Relaxed structures from a DFT study of these cases:
- a Si dangling bond (backed by three Si) with added O near the interface of HfO2 on Si(001)
- a Si dangling bond (backed by three Si) near the interface of HfO2 on Si(001)

They can include metastable forms and reference structures, such as a clean host or a free molecule. Learned potentials proposed many of the starting structures, and made any amorphous part.

A periodic cell (H3Hf39O91Si104, charge -1), relaxed in r2SCAN:
237
Lattice="10.8885 0 0 0 10.8885 0 -0.3885 -0.5417 31.6355" pbc="T T T"
O 6.592 9.648 0.03
O 1.424 9.415 0.148
O 1.247 4.197 0.279
Si 7.703 8.427 0.4
Si 0.211 10.498 0.395
Si 5.508 10.812 0.525
Si 2.433 3.089 0.557
Si 0.017 5.224 0.64
Si 5.894 4.986 0.726
Si 2.481 8.281 0.684
Si 7.532 3.21 0.769
Si 1.267 1.344 1.691
Si 9.402 9.499 1.718
Si 6.657 1.399 1.947
Si 4.035 4.12 1.923
Si 1.205 6.795 1.941
Si 6.749 6.827 1.894
Si 4.011 9.565 1.886
Si 9.37 4.073 1.96
Si 8.117 0.012 3.163
Si 2.611 0.058 3.183
Si 10.786 2.645 3.172
Si 5.347 8.168 3.234
Si 10.708 8.183 3.214
Si 5.283 2.711 3.322
Si 2.648 5.482 3.255
Si 8.108 5.522 3.311
Si 1.26 4.064 4.54
Si 1.224 9.566 4.533
Si 6.734 9.552 4.546
Si 9.436 1.346 4.584
Si 3.931 1.36 4.644
Si 6.689 4.12 4.601
Si 3.971 6.846 4.621
Si 9.447 6.849 4.669
Si 5.353 0 5.931
Si 8.066 2.735 5.926
Si -0.067 5.444 5.943
Si 2.584 8.212 5.927
Si 10.778 0.004 5.952
Si 2.588 2.745 5.97
Si 5.327 5.471 5.969
Si 8.055 8.212 5.966
Si 1.23 1.381 7.311
Si 6.699 1.378 7.304
Si 3.964 4.105 7.33
Si 9.429 4.098 7.284
Si 1.267 6.826 7.319
Si 6.693 6.845 7.308
Si 3.969 9.546 7.286
Si 9.415 9.553 7.335
Si 2.617 0.029 8.638
Si 8.072 5.474 8.63
Si 8.05 0.026 8.691
Si 5.337 2.737 8.676
Si 10.77 2.748 8.664
Si 2.62 5.473 8.701
Si 5.311 8.183 8.657
Si 10.776 8.181 8.679
Si 3.945 1.38 10.029
Si 9.418 1.405 10.036
Si 1.236 4.099 10.04
Si 6.717 4.132 9.999
Si 9.415 6.806 10.032
Si 6.65 9.544 10.025
Si 1.272 9.561 10.008
Si 3.999 6.825 10.062
Si 5.28 0.013 11.393
Si -0.068 0.059 11.363
Si 2.603 2.751 11.408
Si 8.071 2.801 11.373
Si 5.371 5.448 11.412
Si -0.112 5.455 11.413
Si 7.997 8.142 11.354
Si 2.619 8.203 11.379
Si 6.623 1.48 12.646
Si 9.393 9.552 12.577
Si 1.292 6.817 12.728
Si 1.254 1.417 12.813
Si 3.985 4.099 12.766
Si 9.422 4.116 12.818
Si 6.706 6.785 12.826
Si 3.935 9.537 12.802
Si 8.04 0.1 13.817
Si 10.708 8.18 13.927
Si 2.693 5.495 14.136
Si 5.283 8.128 14.143
Si 2.588 0.038 14.185
Si 5.307 2.732 14.164
Si -0.061 2.819 14.214
Si 8.079 5.431 14.247
Si 6.739 9.636 15.15
Si 9.297 1.38 15.303
Si 1.132 9.474 15.335
Si 9.578 6.818 15.468
Si 4 1.328 15.606
Si 6.646 4.072 15.61
Si 1.359 4.216 15.593
Si 3.991 6.804 15.664
Si 8.149 8.362 16.431
Si 10.362 -0.255 16.538
Si 2.198 7.953 16.732
Si 5.627 0.006 16.774
Si 7.739 2.348 16.783
Si 2.935 3 16.919
Si 0.512 6.066 16.855
Si 5.185 5.231 17.106
O 9.206 9.524 17.185
O 6.696 1.162 17.299
O 7.019 7.66 17.322
O 4.064 4.055 17.566
O 2.619 9.012 17.86
O 10.613 0.454 18.002
H 8.438 2.891 17.974
O 5.19 9.914 18.017
O 2.377 2.357 18.321
O 0.072 5.534 18.319
O 5.794 5.753 18.537
Hf 5.997 7.991 19.046
Hf 9.245 10.232 19.287
O 7.744 8.964 19.42
Hf 0.974 1.416 19.467
Hf 3.546 9.835 19.529
O 3.946 7.719 19.607
O 1.562 10.374 19.683
O 8.036 0.856 19.841
O 10.535 2.849 19.775
O 8.552 6.148 19.827
O 4.271 0.97 19.927
O 5.936 2.993 19.954
Hf 10.086 4.858 19.968
Hf 3.937 3.088 20.194
O 10.118 8.725 20.273
Hf 6.785 4.931 20.417
O 2.459 4.491 20.49
O 8.457 3.767 20.636
O 5.405 9.612 20.559
Hf 6.183 0.734 20.723
O 10.405 0.387 20.786
O 6.515 7.13 20.79
O 2.058 1.943 21.085
O 4.787 5.004 21.051
Hf 3.277 6.52 21.109
Hf 8.396 7.832 21.16
Hf 9.126 1.989 21.351
O 0.319 5.236 21.544
Hf 0.829 9.543 21.466
O 1.468 7.594 21.577
O 2.926 9.969 21.601
O 7.528 9.874 21.875
O 7.218 1.879 22.113
O 4.084 2.783 22.235
Hf 1.616 3.746 22.27
O 4.356 7.543 22.348
O 9.099 6.294 22.402
O 10.603 2.783 22.549
O 6.864 4.915 22.479
O 5.212 0.352 22.62
Hf 3.183 0.788 22.67
Hf 5.622 8.991 22.673
O 10.081 8.682 22.815
O 3.002 5.328 22.935
Hf 0.116 6.725 22.992
Hf 5.001 4.456 23.211
O 0.998 -0.329 23.273
O 7.377 7.936 23.26
O 9.133 0.749 23.388
O 2 2.177 23.647
Hf 8.543 9.722 23.7
Hf 6.747 1.453 24.033
O 0.816 4.997 24.048
Hf 7.779 5.981 23.993
Hf 0.161 1.433 24.058
O 1.596 7.668 24.339
O 6.07 3.243 24.398
O 3.252 -0.309 24.454
O 5.666 5.951 24.506
O 6.618 10.337 24.485
O 4.93 8.536 24.719
O 9.888 6.626 24.829
Hf 2.588 5.917 24.921
O 3.635 4.156 25.099
O 8.51 4.398 25.174
Hf 1.607 9.538 25.208
O 5.052 1.336 25.513
O 0.198 2.813 25.516
O 7.959 1.487 25.731
Hf 10.461 4.757 25.742
O 8.831 9.574 25.683
O 0.684 0.36 25.783
Hf 4.789 10.251 25.802
O 7.592 6.983 25.859
Hf 5.613 7.218 26.088
Hf 4.303 2.924 26.446
O 1.364 5.569 26.514
O 3.605 6.759 26.488
Hf 9.359 7.731 26.549
O 0.305 8.666 26.715
O 3.044 9.402 26.711
Hf 7.711 3.274 26.77
O 5.85 4.171 26.884
O 6.18 9.174 27.03
Hf 7.955 -0.135 27.25
Hf 0.409 1.79 27.336
O 9.695 3.335 27.323
O 2.423 2.658 27.356
O 9.857 5.951 27.493
O 4.426 0.334 27.891
O 9.768 0.446 27.851
O 7.045 1.706 27.964
Hf 2.217 6.58 28.077
O 6.012 6.74 28.14
O 8.845 8.85 28.204
O 1.383 0.171 28.519
Hf 3.055 9.865 28.646
O 7.765 4.328 28.702
O 3.585 5.266 28.724
Hf -0.132 9.677 28.669
O 4.662 2.94 28.757
Hf 5.784 4.873 28.86
O 1.613 8.392 28.948
Hf 9.98 4.572 28.999
O 6.931 -0.429 29.129
O 0.435 2.921 29.09
Hf 5.584 1.149 29.24
Hf 2.41 3.581 29.169
O 1.105 5.308 29.168
Hf 6.39 8.497 29.165
O 4.437 8.641 29.383
O 7.516 7.404 30.505
O 10.212 10.204 30.517
O 2.742 2.397 30.737
O 4.654 0.2 30.821
O 5.4 4.847 30.8
H 7.371 2.3 30.943
O 9.755 5.085 30.913
H 2.739 7.053 31.166

A periodic cell (H3Hf39O91Si104, net moment 1 μB), relaxed in r2SCAN:
237
Lattice="10.8885 0 0 0 10.8885 0 -0.3885 -0.5417 31.6355" pbc="T T T"
O 6.595 9.651 0.032
O 1.424 9.419 0.15
O 1.245 4.197 0.283
Si 7.704 8.428 0.399
Si 0.209 10.5 0.392
Si 5.505 10.811 0.518
Si 2.432 3.09 0.553
Si 0.014 5.224 0.637
Si 5.893 4.987 0.724
Si 2.479 8.28 0.677
Si 7.532 3.211 0.764
Si 1.266 1.345 1.686
Si 9.401 9.501 1.716
Si 6.655 1.4 1.94
Si 4.034 4.12 1.919
Si 1.203 6.796 1.935
Si 6.749 6.828 1.89
Si 4.01 9.564 1.879
Si 9.367 4.074 1.956
Si 8.115 0.014 3.157
Si 2.61 0.058 3.175
Si 10.786 2.646 3.167
Si 2.647 5.484 3.248
Si 5.346 8.169 3.228
Si 10.707 8.184 3.209
Si 5.283 2.713 3.316
Si 8.107 5.523 3.307
Si 1.258 4.066 4.531
Si 1.223 9.567 4.524
Si 6.732 9.554 4.539
Si 9.434 1.347 4.575
Si 3.929 1.36 4.634
Si 6.688 4.122 4.594
Si 3.97 6.848 4.612
Si 9.446 6.852 4.662
Si 5.351 0.002 5.925
Si 10.776 0.006 5.946
Si 8.065 2.736 5.92
Si -0.067 5.445 5.936
Si 2.583 8.214 5.921
Si 2.587 2.746 5.962
Si 5.326 5.473 5.962
Si 8.053 8.214 5.96
Si 1.229 1.383 7.3
Si 6.697 1.38 7.293
Si 3.962 4.107 7.318
Si 9.428 4.1 7.274
Si 1.265 6.827 7.308
Si 6.692 6.846 7.298
Si 3.967 9.548 7.277
Si 9.414 9.556 7.326
Si 2.615 0.031 8.633
Si 8.07 5.476 8.625
Si 8.048 0.029 8.686
Si 5.335 2.74 8.668
Si 10.769 2.75 8.658
Si 2.618 5.474 8.695
Si 5.31 8.186 8.651
Si 10.775 8.183 8.674
Si 3.943 1.385 10.016
Si 9.416 1.409 10.025
Si 1.236 4.102 10.03
Si 6.713 4.134 9.989
Si 3.997 6.827 10.049
Si 9.413 6.809 10.021
Si 6.649 9.547 10.015
Si 1.269 9.564 9.998
Si 5.279 0.017 11.39
Si -0.071 0.062 11.36
Si 2.602 2.752 11.407
Si 8.069 2.805 11.371
Si -0.114 5.458 11.41
Si 5.367 5.451 11.408
Si 7.995 8.146 11.352
Si 2.617 8.205 11.374
Si 6.622 1.481 12.637
Si 9.395 9.55 12.569
Si 1.295 6.815 12.717
Si 1.252 1.418 12.804
Si 3.987 4.098 12.757
Si 9.421 4.119 12.808
Si 6.707 6.786 12.816
Si 3.932 9.541 12.789
Si 8.044 0.101 13.827
Si 10.711 8.18 13.931
Si 2.692 5.495 14.139
Si 5.278 8.13 14.141
Si 2.587 0.038 14.185
Si 5.312 2.735 14.168
Si -0.065 2.819 14.212
Si 8.074 5.433 14.249
Si 6.725 9.642 15.14
Si 9.295 1.391 15.305
Si 1.129 9.48 15.334
Si 9.573 6.818 15.458
Si 3.999 1.333 15.59
Si 6.645 4.079 15.609
Si 1.346 4.217 15.581
Si 3.987 6.81 15.655
Si 8.138 8.369 16.447
Si 10.358 -0.25 16.547
Si 2.198 7.963 16.738
Si 5.626 0.008 16.789
Si 7.739 2.359 16.796
Si 2.925 3.002 16.924
Si 0.508 6.073 16.871
Si 5.179 5.239 17.111
O 9.197 9.527 17.175
O 6.696 1.167 17.287
O 7.004 7.658 17.311
O 4.053 4.066 17.535
O 2.63 9.025 17.852
O 10.61 0.45 18.006
H 8.435 2.896 17.989
O 5.194 9.913 18.015
O 2.368 2.345 18.309
O 0.073 5.528 18.322
O 5.782 5.759 18.537
Hf 5.991 7.98 19.065
Hf 9.245 10.231 19.299
O 7.744 8.958 19.412
Hf 0.977 1.416 19.484
Hf 3.546 9.838 19.545
O 3.941 7.716 19.607
O 1.56 10.369 19.683
O 8.035 0.855 19.842
O 10.534 2.847 19.774
O 8.549 6.14 19.82
O 4.289 0.962 19.928
O 5.944 3.011 19.94
Hf 10.082 4.853 19.984
Hf 3.955 3.083 20.233
O 10.118 8.72 20.274
Hf 6.79 4.922 20.434
O 2.468 4.479 20.496
O 5.405 9.594 20.561
Hf 6.193 0.7 20.741
O 8.463 3.764 20.66
O 10.405 0.385 20.788
O 6.517 7.121 20.795
O 2.069 1.938 21.092
O 4.792 4.999 21.068
Hf 3.276 6.514 21.12
Hf 8.399 7.829 21.166
Hf 9.124 1.981 21.367
O 0.327 5.237 21.547
Hf 0.829 9.538 21.473
O 1.471 7.592 21.58
O 2.927 9.965 21.602
O 7.526 9.876 21.87
O 7.21 1.869 22.12
O 4.105 2.766 22.255
Hf 1.614 3.746 22.281
O 9.102 6.291 22.395
O 4.355 7.54 22.352
O 10.607 2.781 22.55
O 6.869 4.906 22.491
O 5.208 0.329 22.627
Hf 3.179 0.775 22.69
Hf 5.623 8.983 22.695
O 10.082 8.683 22.813
O 3.004 5.323 22.941
Hf 0.118 6.725 22.998
Hf 5.006 4.455 23.231
O 1.007 -0.326 23.272
O 7.384 7.937 23.257
O 9.141 0.747 23.38
O 2.002 2.178 23.653
Hf 8.545 9.724 23.705
Hf 6.74 1.451 24.044
O 0.817 4.995 24.05
Hf 7.787 5.981 23.999
Hf 0.164 1.431 24.065
O 1.595 7.667 24.341
O 6.079 3.245 24.422
O 3.251 -0.318 24.464
O 5.673 5.954 24.509
O 6.625 10.332 24.49
O 4.932 8.535 24.725
O 9.887 6.626 24.828
Hf 2.589 5.917 24.928
O 3.64 4.158 25.102
O 8.514 4.398 25.174
Hf 1.606 9.532 25.223
O 5.046 1.331 25.508
O 0.202 2.812 25.52
O 7.964 1.486 25.726
Hf 10.463 4.754 25.746
O 8.842 9.575 25.682
O 0.682 0.356 25.785
Hf 4.788 10.248 25.815
O 7.595 6.986 25.86
Hf 5.617 7.215 26.097
Hf 4.307 2.923 26.45
O 1.365 5.57 26.518
O 3.606 6.76 26.491
Hf 9.361 7.729 26.554
O 0.311 8.66 26.724
O 3.045 9.4 26.723
Hf 7.709 3.276 26.768
O 5.849 4.178 26.887
O 6.183 9.173 27.032
Hf 7.959 -0.134 27.25
Hf 0.411 1.789 27.341
O 9.693 3.333 27.324
O 2.427 2.659 27.356
O 9.856 5.949 27.492
O 4.428 0.334 27.89
O 9.769 0.446 27.854
O 7.039 1.705 27.953
Hf 2.217 6.583 28.082
O 6.017 6.742 28.144
O 8.845 8.851 28.204
O 1.383 0.172 28.523
O 7.764 4.324 28.702
O 3.586 5.269 28.726
Hf -0.131 9.677 28.672
Hf 3.058 9.867 28.66
O 4.665 2.941 28.758
Hf 5.785 4.876 28.862
Hf 9.979 4.57 28.998
O 1.617 8.395 28.959
O 6.935 -0.425 29.131
O 0.437 2.923 29.091
Hf 5.586 1.15 29.238
Hf 2.412 3.585 29.167
O 1.103 5.31 29.17
Hf 6.396 8.5 29.166
O 4.444 8.642 29.387
O 7.52 7.404 30.506
O 10.207 10.207 30.519
O 2.743 2.399 30.736
O 4.647 0.196 30.816
O 5.396 4.853 30.802
H 7.38 2.302 30.941
O 9.75 5.085 30.913
H 2.734 7.048 31.16

A periodic cell (H3Hf39O91Si104, net moment 1 μB), relaxed in r2SCAN:
237
Lattice="10.8885 0 0 0 10.8885 0 -0.3885 -0.5417 31.6355" pbc="T T T"
O 6.668 9.766 0.017
O 1.44 9.475 0.137
O 1.253 4.239 0.271
Si 7.729 8.501 0.383
Si 0.208 10.533 0.377
Si 5.567 0.023 0.511
Si 2.435 3.123 0.531
Si 0.015 5.259 0.618
Si 5.909 5.026 0.734
Si 2.502 8.339 0.661
Si 7.564 3.264 0.777
Si 1.266 1.386 1.673
Si 9.42 9.54 1.728
Si 4.045 9.633 1.845
Si 4.043 4.148 1.908
Si 1.218 6.842 1.908
Si 6.764 6.886 1.875
Si 6.693 1.463 1.97
Si 9.385 4.128 1.973
Si 2.626 0.101 3.157
Si 8.138 0.055 3.173
Si 10.799 2.687 3.17
Si 2.655 5.521 3.231
Si 5.358 8.224 3.213
Si 10.729 8.218 3.208
Si 5.293 2.758 3.325
Si 8.117 5.58 3.307
Si 1.274 4.105 4.53
Si 1.246 9.605 4.518
Si 6.745 9.591 4.542
Si 3.939 1.396 4.633
Si 9.455 1.387 4.586
Si 6.7 4.17 4.595
Si 3.982 6.888 4.595
Si 9.462 6.892 4.667
Si 5.359 0.036 5.929
Si 10.796 0.038 5.95
Si 8.075 2.774 5.923
Si -0.057 5.477 5.94
Si 2.597 8.245 5.919
Si 2.599 2.781 5.965
Si 5.333 5.516 5.962
Si 8.065 8.251 5.966
Si 1.245 1.413 7.307
Si 6.708 1.412 7.297
Si 3.974 4.141 7.32
Si 9.44 4.13 7.282
Si 1.278 6.858 7.311
Si 6.704 6.879 7.304
Si 3.98 9.575 7.282
Si 9.428 9.588 7.33
Si 2.625 0.055 8.643
Si 8.077 5.501 8.634
Si 8.058 0.057 8.692
Si 5.344 2.769 8.674
Si 10.78 2.776 8.667
Si 2.627 5.5 8.702
Si -0.104 8.209 8.68
Si 5.32 8.213 8.662
Si 3.954 1.408 10.024
Si 9.428 1.431 10.035
Si 1.247 4.124 10.042
Si 6.721 4.156 10
Si 9.423 6.832 10.029
Si 1.278 9.584 10.009
Si 6.662 9.572 10.026
Si 4.007 6.848 10.059
Si 5.289 0.04 11.402
Si -0.065 0.079 11.375
Si 2.611 2.768 11.421
Si 8.077 2.823 11.383
Si -0.109 5.477 11.422
Si 5.372 5.465 11.423
Si 2.623 8.22 11.387
Si 8.003 8.163 11.365
Si 9.402 9.565 12.586
Si 6.634 1.498 12.655
Si 1.304 6.825 12.733
Si 1.261 1.43 12.82
Si 3.996 4.107 12.778
Si 9.426 4.135 12.821
Si 6.713 6.798 12.83
Si 3.941 9.558 12.797
Si 8.044 0.109 13.848
Si -0.169 8.192 13.945
Si 5.279 8.141 14.149
Si 2.599 0.048 14.202
Si 5.327 2.747 14.195
Si -0.064 2.829 14.224
Si 2.691 5.492 14.161
Si 8.077 5.44 14.269
Si 6.726 9.642 15.16
Si 9.295 1.403 15.32
Si 1.141 9.486 15.352
Si 9.581 6.825 15.47
Si 4.02 1.332 15.613
Si 1.347 4.205 15.609
Si 6.655 4.09 15.652
Si 3.992 6.816 15.661
Si 8.148 8.373 16.455
Si 10.373 -0.233 16.554
Si 2.193 7.944 16.748
Si 5.635 -0.007 16.825
Si 7.743 2.354 16.83
Si 2.94 2.99 16.945
Si 0.496 6.058 16.89
Si 5.173 5.259 17.14
O 9.206 9.54 17.182
O 6.718 1.144 17.314
O 7.027 7.668 17.345
O 4.03 4.101 17.52
O 2.638 8.985 17.878
O 10.628 0.463 18.018
H 8.458 2.876 18.019
O 5.199 9.892 18.059
O 2.428 2.284 18.326
O 0.036 5.522 18.343
O 5.742 5.815 18.575
Hf 5.99 7.939 19.087
Hf 9.262 10.227 19.284
O 7.727 8.967 19.448
Hf 1.01 1.415 19.513
O 3.906 7.645 19.639
Hf 3.537 9.78 19.562
O 5.944 3.207 19.737
O 1.577 10.363 19.688
O 10.569 2.854 19.828
O 8.483 6.147 19.813
O 8.033 0.822 19.888
Hf 10.038 4.843 19.999
O 4.423 0.895 20.066
O 10.134 8.702 20.22
Hf 4.069 3.019 20.313
O 2.515 4.371 20.498
Hf 6.77 4.917 20.48
O 5.358 9.445 20.59
O 8.446 3.743 20.691
O 10.416 0.37 20.779
Hf 6.273 0.425 20.869
O 6.486 7.164 20.934
O 2.144 1.877 21.119
Hf 3.185 6.39 21.086
O 4.797 4.962 21.181
Hf 8.447 7.815 21.163
Hf 9.106 1.949 21.39
O 0.361 5.206 21.509
Hf 0.828 9.511 21.472
O 1.439 7.553 21.565
O 2.912 9.936 21.622
O 7.512 9.812 21.884
O 7.159 1.803 22.148
O 4.322 2.614 22.331
Hf 1.571 3.663 22.268
O 9.091 6.22 22.353
O 4.18 7.399 22.41
O 10.588 2.745 22.573
O 6.873 4.786 22.558
Hf 5.584 8.679 22.613
Hf 3.275 0.702 22.74
O 10.023 8.614 22.73
O 5.294 0.043 22.77
O 2.977 5.173 22.943
Hf 0.107 6.667 22.995
O 9.167 0.676 23.288
Hf 5 4.396 23.317
O 7.424 7.922 23.316
O 0.902 10.441 23.309
O 2.005 2.083 23.622
Hf 8.579 9.686 23.691
O 0.783 4.937 24.022
Hf 7.779 5.956 23.991
Hf 0.157 1.363 24.073
Hf 6.7 1.463 24.098
O 1.56 7.586 24.328
O 3.167 10.399 24.426
O 5.652 5.979 24.468
O 6.176 3.261 24.688
O 5.073 8.572 24.676
O 9.871 6.609 24.805
Hf 2.577 5.836 24.919
O 6.805 -0.378 24.954
O 3.674 4.105 25.114
O 8.535 4.415 25.125
O 4.799 1.315 25.212
Hf 1.536 9.447 25.23
O 0.229 2.776 25.506
O 8.18 1.62 25.599
O 9 9.501 25.617
Hf 10.461 4.696 25.734
O 0.671 0.307 25.79
Hf 4.731 10.256 25.754
O 7.569 6.924 25.887
Hf 5.601 7.201 26.132
O 3.583 6.741 26.447
Hf 4.39 2.862 26.474
O 1.347 5.52 26.488
Hf 9.344 7.653 26.568
Hf 7.621 3.352 26.651
O 3.024 9.327 26.694
O 0.309 8.556 26.791
Hf 7.855 -0.111 26.921
O 5.766 4.355 26.894
O 6.125 9.152 27.022
Hf 0.359 1.764 27.325
O 2.441 2.673 27.336
O 9.637 3.306 27.282
O 6.575 1.717 27.413
O 9.832 5.887 27.475
O 4.276 0.407 27.784
O 9.675 0.428 27.752
Hf 2.147 6.581 28.055
O 5.994 6.821 28.199
O 8.752 8.806 28.158
O 1.302 0.157 28.492
Hf -0.252 9.707 28.632
Hf 2.982 9.843 28.606
O 7.703 4.251 28.667
O 4.65 2.997 28.768
O 3.538 5.328 28.756
O 6.977 -0.25 28.934
Hf 5.751 4.933 28.87
Hf 9.937 4.512 28.98
O 1.616 8.375 28.976
Hf 5.51 1.153 29.111
O 0.405 2.901 29.062
Hf 2.396 3.597 29.128
O 1.046 5.295 29.126
Hf 6.476 8.62 29.117
O 4.526 8.881 29.394
O 7.558 7.494 30.491
O 10.168 10.2 30.504
O 2.711 2.409 30.702
O 4.761 0.359 30.836
O 5.389 4.891 30.817
O 9.724 5.065 30.892
H 7.437 2.347 30.967
H 2.756 7.105 31.147

A periodic cell (H3Hf39O91Si104, charge -1), relaxed in HSE06:
237
Lattice="10.8885 0 0 0 10.8885 0 -0.3885 -0.5417 31.6355" pbc="T T T"
O 6.603 9.677 0.11
O 1.44 9.433 0.176
O 1.249 4.2 0.321
Si 7.701 8.451 0.431
Si 0.222 10.507 0.405
Si 2.435 3.096 0.587
Si 5.534 10.849 0.58
Si 5.907 4.992 0.748
Si 0.024 5.234 0.658
Si 2.493 8.304 0.72
Si 7.545 3.228 0.821
Si 1.266 1.354 1.715
Si 9.413 9.513 1.736
Si 4.043 4.13 1.943
Si 6.75 6.841 1.912
Si 4.019 9.595 1.917
Si 6.674 1.423 2.004
Si 9.379 4.098 1.993
Si 1.211 6.809 1.959
Si 8.134 0.023 3.19
Si 2.61 0.075 3.208
Si 10.791 2.659 3.194
Si 10.712 8.195 3.231
Si 2.655 5.495 3.27
Si 8.108 5.542 3.333
Si 5.35 8.184 3.253
Si 5.285 2.732 3.353
Si 1.226 9.578 4.549
Si 9.444 1.36 4.606
Si 1.267 4.078 4.554
Si 6.692 4.139 4.621
Si 3.974 6.86 4.636
Si 6.741 9.563 4.562
Si 3.931 1.376 4.666
Si 9.449 6.867 4.687
Si 5.356 0.012 5.941
Si 8.067 2.748 5.938
Si 2.585 8.223 5.939
Si 10.782 0.016 5.968
Si 2.59 2.76 5.987
Si -0.064 5.456 5.952
Si 5.329 5.486 5.984
Si 8.057 8.226 5.982
Si 1.233 1.393 7.322
Si 6.699 1.39 7.311
Si 3.966 4.119 7.341
Si 9.431 4.11 7.29
Si 1.268 6.837 7.327
Si 6.695 6.858 7.318
Si 3.971 9.557 7.293
Si 9.417 9.566 7.347
Si 2.619 0.039 8.642
Si 8.073 5.484 8.633
Si 8.048 0.037 8.696
Si 5.337 2.747 8.68
Si 10.768 2.758 8.667
Si 2.62 5.484 8.706
Si 5.31 8.194 8.662
Si 10.776 8.191 8.684
Si 3.945 1.388 10.029
Si 9.416 1.415 10.036
Si 1.235 4.109 10.039
Si 6.718 4.142 9.997
Si 9.414 6.815 10.032
Si 1.272 9.571 10.007
Si 6.649 9.555 10.026
Si 3.998 6.836 10.062
Si 7.993 8.149 11.348
Si 5.277 0.02 11.391
Si -0.07 0.067 11.357
Si 2.6 2.757 11.401
Si 8.069 2.81 11.368
Si -0.115 5.462 11.409
Si 5.37 5.456 11.405
Si 2.616 8.212 11.375
Si 6.621 1.487 12.635
Si 9.39 9.557 12.566
Si 1.289 6.824 12.719
Si 1.25 1.423 12.803
Si 3.982 4.105 12.752
Si 9.42 4.123 12.81
Si 6.703 6.793 12.817
Si 3.931 9.543 12.796
Si 8.035 0.103 13.801
Si 10.705 8.186 13.914
Si 5.302 2.739 14.146
Si 2.689 5.499 14.118
Si 5.276 8.131 14.131
Si 2.581 0.043 14.173
Si -0.065 2.823 14.2
Si 8.076 5.438 14.232
Si 6.731 9.64 15.134
Si 9.293 1.38 15.282
Si 1.126 9.476 15.324
Si 9.572 6.827 15.45
Si 3.996 1.335 15.583
Si 6.64 4.078 15.586
Si 1.355 4.221 15.571
Si 3.982 6.803 15.646
Si 8.14 8.368 16.415
Si 10.35 -0.258 16.524
Si 7.729 2.348 16.748
Si 2.188 7.946 16.716
Si 5.615 0.012 16.753
Si 0.503 6.066 16.83
Si 2.929 3.005 16.896
Si 5.181 5.231 17.086
O 9.195 9.527 17.17
O 6.686 1.169 17.264
O 7.009 7.676 17.306
O 4.06 4.057 17.535
H 8.429 2.882 17.942
O 2.608 8.98 17.86
O 10.604 0.446 17.987
O 5.173 9.93 17.998
O 2.366 2.36 18.294
O 0.055 5.529 18.287
O 5.793 5.747 18.514
Hf 5.998 7.992 19.039
Hf 9.238 10.226 19.277
Hf 0.972 1.411 19.445
O 7.748 8.949 19.416
Hf 3.543 9.829 19.517
O 3.953 7.724 19.606
O 1.559 10.374 19.667
O 8.028 0.842 19.838
O 10.533 2.843 19.763
O 8.555 6.137 19.831
O 4.254 0.972 19.933
Hf 10.087 4.851 19.945
O 5.925 2.974 19.975
Hf 3.924 3.09 20.194
O 10.111 8.726 20.271
Hf 6.785 4.928 20.415
O 2.456 4.498 20.49
O 5.41 9.621 20.543
O 8.456 3.759 20.608
Hf 6.171 0.754 20.716
O 10.404 0.386 20.766
O 6.517 7.116 20.77
O 4.785 4.999 21.042
O 2.051 1.953 21.063
Hf 3.282 6.523 21.109
Hf 8.392 7.824 21.157
Hf 9.126 1.986 21.33
O 0.306 5.227 21.534
Hf 0.822 9.536 21.451
O 1.463 7.589 21.572
O 2.915 9.968 21.583
O 7.531 9.848 21.875
O 7.232 1.863 22.114
O 4.059 2.79 22.228
Hf 1.608 3.744 22.262
O 4.362 7.545 22.34
O 9.095 6.293 22.407
O 10.597 2.769 22.538
O 6.86 4.909 22.473
O 5.207 0.36 22.605
Hf 3.175 0.786 22.649
Hf 5.626 8.995 22.667
O 10.081 8.673 22.811
O 2.999 5.33 22.93
Hf 0.11 6.717 22.985
Hf 4.995 4.454 23.202
O 0.997 -0.338 23.262
O 7.371 7.921 23.255
O 9.135 0.73 23.398
O 1.99 2.166 23.626
Hf 8.538 9.706 23.696
Hf 0.157 1.424 24.047
Hf 6.745 1.443 24.032
O 0.814 4.991 24.043
Hf 7.778 5.969 23.994
O 1.587 7.656 24.336
O 3.257 -0.317 24.435
O 6.038 3.22 24.375
O 5.674 5.934 24.506
O 6.607 10.323 24.455
O 4.934 8.519 24.716
O 9.882 6.606 24.828
Hf 2.579 5.907 24.914
O 3.633 4.155 25.092
O 8.504 4.381 25.186
Hf 1.606 9.535 25.187
O 5.06 1.32 25.533
O 0.191 2.799 25.51
O 7.937 1.469 25.743
Hf 10.457 4.743 25.74
O 8.809 9.556 25.683
O 0.692 0.356 25.769
Hf 4.789 10.234 25.789
O 7.592 6.971 25.859
Hf 5.614 7.202 26.084
Hf 4.304 2.919 26.435
O 1.363 5.553 26.508
O 3.601 6.742 26.484
Hf 9.363 7.72 26.543
O 0.295 8.674 26.699
O 3.046 9.391 26.684
Hf 7.723 3.256 26.796
O 5.86 4.138 26.893
O 6.167 9.151 27.023
Hf 7.966 -0.148 27.259
Hf 0.421 1.776 27.327
O 9.711 3.33 27.326
O 2.432 2.64 27.355
O 9.866 5.94 27.495
O 9.782 0.43 27.847
O 4.43 0.305 27.903
O 7.076 1.69 27.998
Hf 2.22 6.545 28.069
O 5.999 6.718 28.145
O 8.858 8.84 28.199
O 1.39 0.147 28.511
Hf 3.049 9.839 28.613
O 7.771 4.316 28.704
O 3.59 5.236 28.722
Hf -0.13 9.663 28.668
O 4.668 2.915 28.761
Hf 5.78 4.846 28.87
O 1.617 8.36 28.921
Hf 9.994 4.559 29.004
O 6.933 -0.458 29.117
O 0.446 2.902 29.083
Hf 5.595 1.123 29.243
Hf 2.417 3.554 29.176
O 1.117 5.278 29.168
Hf 6.377 8.48 29.155
O 4.439 8.66 29.406
O 7.489 7.435 30.533
O 10.236 10.195 30.523
O 2.732 2.401 30.765
O 5.418 4.82 30.813
O 4.723 0.247 30.876
O 9.777 5.074 30.918
H 7.402 2.309 31.005
H 2.755 7.077 31.206
